Relaxed structures from a DFT study of the aqueous cleavage of the Si-C bond of Si(OH)3-CH2SiH3 (a cluster model of SiC or SiCO) by HF2⁻; 3 further explicit waters

They can include metastable forms and fragments. Learned potentials proposed many of the starting structures.

The reactants' complex (1 C, 2 F, 15 H, 6 O and 2 Si atoms, charge -1, singlet), relaxed in B3LYP-D4 in a continuum of water:
26
pbc="F F F"
O -1.535 -0.331 -0.981
Si -0.898 -0.046 0.505
O 0.462 0.886 0.31
O -0.481 -1.434 1.275
C -2.174 0.856 1.495
Si -2.914 2.404 0.745
F -0.451 -2.282 -2.341
F 1.898 -2.318 0.742
O 2.623 0.014 1.669
O 1.799 -1.974 -1.714
O 1.966 0.672 -1.962
H -1.143 -1.064 -1.528
H 1.252 0.667 0.875
H 0.415 -1.832 1.085
H -1.721 1.132 2.464
H -3.003 0.161 1.717
H -3.696 2.088 -0.478
H -3.829 3.071 1.71
H -1.857 3.382 0.374
H 1.351 0.859 -1.211
H 2.474 -0.913 1.338
H 1.499 0.97 -2.757
H 1.868 -2.136 -0.699
H 0.714 -2.154 -2.024
H 1.944 -0.991 -1.85
H 3.439 0.313 1.241

The products' complex (1 C, 2 F, 15 H, 6 O and 2 Si atoms, charge -1, singlet), relaxed in B3LYP-D4 in a continuum of water:
26
pbc="F F F"
O -0.142 -2.018 -0.938
Si 0.944 -1.763 0.24
O 2.415 -1.485 -0.396
O 0.538 -0.671 1.36
C -2.579 0.637 0.103
Si -3.011 -0.569 1.464
F 0.967 -3.181 1.016
F 1.408 1.665 1.029
O 3.74 0.606 0.628
O -0.422 -0.018 -2.673
O 0.889 2.033 -1.486
H -0.273 -1.287 -1.606
H 2.982 -0.77 0.007
H 0.847 0.288 1.25
H -1.489 0.76 0.03
H -2.953 0.277 -0.869
H -4.489 -0.681 1.607
H -2.472 -0.119 2.775
H -2.488 -1.932 1.191
H 1.094 1.903 -0.517
H 4.18 0.442 1.476
H 2.906 1.107 0.852
H -1.355 0.244 -2.698
H -3.031 1.621 0.304
H 0.046 0.746 -2.241
H 1.749 2.165 -1.911

An intermediate (1 C, 2 F, 15 H, 6 O and 2 Si atoms, charge -1, singlet), relaxed in B3LYP-D4 in a continuum of water:
26
pbc="F F F"
O -0.595 0.891 -1.678
Si 0.4 0.526 -0.202
O -0.722 1.357 0.752
O 0.151 -1.092 -0.573
C 1.908 1.44 -0.836
Si 3.055 0.373 -1.854
F 1.265 0.035 1.284
F -2.657 -0.166 -2.118
O -2.509 -2.148 1.928
O -3.25 0.193 0.553
O 0.014 -1.577 3.07
H -0.697 1.836 -1.863
H -0.48 1.387 1.69
H -1.628 -1.935 2.305
H 2.491 1.84 0.008
H 1.607 2.291 -1.47
H 4.245 1.141 -2.313
H 2.374 -0.157 -3.065
H 3.553 -0.789 -1.069
H -1.696 0.319 -1.921
H -2.777 -1.339 1.436
H 0.53 -1.702 0.075
H -2.405 0.678 0.689
H -3.228 -0.009 -0.406
H 0.513 -1.002 2.449
H 0.536 -2.392 3.127

An intermediate (1 C, 2 F, 15 H, 6 O and 2 Si atoms, charge -1, singlet), relaxed in B3LYP-D4 in a continuum of water:
26
pbc="F F F"
O 2.305 1.277 0.815
Si 1.517 0.281 -0.119
O 1.038 -1.139 0.351
O 1.818 0.513 -1.682
C -1.903 -0.119 -1.557
Si -1.365 1.416 -0.677
F 1.987 1.461 3.141
F 0.559 -2.948 -1.082
O -1.182 -1.136 2.091
O 1.185 -1.498 -3.277
O -0.598 1.199 3.513
H 2.159 1.352 1.928
H 0.386 1.309 3.421
H 1.566 -0.212 -2.334
H -2.885 0.064 -2.025
H -1.186 -0.391 -2.345
H -2.217 1.818 0.462
H -1.055 2.561 -1.559
H -0.025 1.151 0.026
H -2 -0.958 -0.852
H -0.405 -1.202 1.497
H -1.006 -0.325 2.62
H 0.895 -2.152 -2.599
H 0.394 -1.316 -3.808
H 0.772 -2.118 -0.413
H -0.754 1.111 4.465
